Relaxed structures: Hg0.4375Zn0.5625S/Zn0.5Cd0.125Mg0.375S0.75Se0.125Te0.125 on GaAs(110)

Each layer is strained to the substrate's lattice, and an alloy is one quasirandom cell.

Bulk Zn0.5Cd0.125Mg0.375S0.75Se0.125Te0.125, strained in its (110) plane (2 Cd, 6 Mg, 12 S, 2 Se, 2 Te and 8 Zn atoms), relaxed in r2SCAN+rVV10:
32
Lattice="7.9917 0 0 0 11.302 0 0 0 7.9938" pbc="T T T"
Zn 0.214 0.166 1.017
S 2.037 4.127 1.046
S 1.966 9.91 1.049
Te 6.009 10.112 1.001
Zn 3.769 0.085 1.096
S 5.955 4.306 1.136
Zn 3.936 5.522 1.131
Mg 0.056 5.621 1.086
S 0.111 1.458 2.95
S 3.889 1.389 3.036
Mg 5.992 2.693 2.969
Zn 2.014 2.782 2.998
S 3.816 6.992 2.959
S 0.144 7.063 3.04
Zn 1.991 8.505 2.995
Cd 5.952 8.346 3.091
Mg 3.942 5.424 4.805
S 6.035 4.194 4.892
Mg 0.064 5.568 4.947
S 2.022 9.874 4.947
S 5.949 10.11 4.949
Zn 3.91 11.276 4.934
Mg 0.06 0.08 4.969
S 1.962 4.05 4.972
Mg 6.105 8.59 6.795
S 0.144 1.432 7.042
Se 3.854 1.355 6.986
Zn 1.968 2.88 7.013
Te 3.944 7.008 7.007
Se 0.103 7.085 6.987
Zn 1.972 8.681 6.999
Cd 6.015 2.846 7.053

A superlattice of the two layers (4 Cd, 14 Hg, 12 Mg, 56 S, 4 Se, 4 Te and 34 Zn atoms), relaxed in r2SCAN:
128
Lattice="7.9917 0 0 0 11.302 0 0 0 31.695" pbc="T T T"
S 1.965 9.822 0.825
S 2.075 4.127 0.854
Hg 7.971 5.637 0.937
Hg 3.985 0.066 1.001
Hg 0.017 0.159 0.985
S 6.028 9.865 1.073
S 5.889 4.123 1.174
Zn 3.971 5.456 1.173
Hg 2.014 8.455 2.963
S 4.111 1.418 3.142
Hg 1.981 2.829 3.057
Zn 5.969 2.831 3.123
S 3.957 6.782 3.096
S 0.006 6.89 3.146
Hg 5.95 8.391 3.144
S 7.841 1.44 3.159
S 1.992 10.128 4.932
Zn 4.015 0.038 5.015
Zn 7.949 0.039 5.034
S 5.987 4.218 5.022
Zn 7.952 5.538 5.02
S 1.987 4.346 5.122
Zn 4.022 5.541 5.065
S 5.967 10 5.139
S 3.987 1.538 6.809
S 7.986 1.569 6.829
S 7.851 7.037 6.8
Hg 2.037 8.373 6.832
Zn 2.011 2.822 6.881
Zn 5.971 2.819 6.909
Zn 5.965 8.412 6.875
S 4.137 6.918 6.957
S 2.113 4.165 8.782
S 5.974 9.733 8.769
Hg 4.016 0.075 8.888
Hg 7.944 0.051 8.876
S 5.86 4.031 8.923
Zn 4.026 5.513 8.864
Hg 7.939 5.53 8.857
S 1.992 9.847 8.918
Hg 1.99 2.808 10.946
Zn 5.965 2.825 10.946
S 3.988 6.741 10.864
Hg 5.952 8.397 10.906
S 7.838 1.431 11.022
S 7.989 6.861 11.022
Hg 2.035 8.392 11.004
S 4.122 1.406 11.051
Zn 4.017 5.51 12.845
Zn 4.024 0.052 12.948
Zn 7.948 0.062 12.924
S 5.985 4.185 12.859
Zn 7.949 5.523 12.902
S 5.977 9.997 12.897
S 1.992 10.153 12.873
S 1.985 4.324 13.014
Zn 5.969 8.371 14.597
S 4.084 6.958 14.692
S 7.868 7.009 14.7
S 0.02 1.532 14.78
S 3.96 1.512 14.799
Zn 2.007 2.847 14.813
Zn 5.971 2.817 14.783
Hg 1.997 8.458 14.811
Zn 3.976 5.602 16.615
Te 5.986 10.016 16.597
Zn 0.148 0.166 16.691
Zn 3.836 0.165 16.724
S 2.054 4.205 16.737
S 5.925 4.247 16.65
Mg 0.003 5.598 16.685
S 1.993 10.03 16.858
S 3.84 7.002 18.518
S 0.082 1.498 18.608
Mg 5.977 2.762 18.591
S 0.158 7.068 18.633
S 3.909 1.431 18.693
Zn 2.014 2.815 18.656
Zn 2.015 8.52 18.686
Cd 5.972 8.36 18.78
Mg 3.932 5.468 20.4
S 6.036 4.262 20.495
Mg 0.085 0.095 20.613
S 1.967 4.08 20.625
Mg 0.08 5.602 20.556
S 2.036 9.889 20.621
S 5.966 10.135 20.607
Zn 3.918 11.298 20.568
Mg 6.103 8.62 22.455
Se 3.87 1.386 22.606
Cd 6.028 2.88 22.638
Te 3.948 7.026 22.626
Se 0.099 7.11 22.597
S 0.148 1.453 22.673
Zn 1.974 2.899 22.661
Zn 1.974 8.695 22.663
Zn 0.205 0.19 24.646
Zn 3.796 0.108 24.693
S 2.048 4.161 24.665
S 5.973 4.322 24.73
Mg 0.06 5.636 24.677
S 1.977 9.948 24.665
Te 6.019 10.106 24.68
Zn 3.964 5.545 24.756
S 3.905 1.423 26.619
S 0.111 1.485 26.574
Mg 5.996 2.741 26.582
Zn 2.017 2.814 26.612
S 3.85 7.012 26.59
S 0.171 7.081 26.618
Zn 2.024 8.512 26.577
Cd 5.987 8.363 26.812
S 6.04 4.263 28.479
Mg 3.96 5.496 28.475
Mg 0.074 5.592 28.517
S 2.067 9.863 28.523
Zn 3.951 11.268 28.47
Mg 0.093 0.047 28.553
S 1.987 4.109 28.563
S 5.974 10.098 28.69
Se 3.896 1.412 30.45
S 0.114 1.504 30.531
Se 0.046 7.17 30.502
Zn 2.019 8.601 30.534
Zn 1.975 2.883 30.57
Cd 6.017 2.926 30.639
Mg 6.067 8.732 30.677
Te 4.014 6.982 30.752
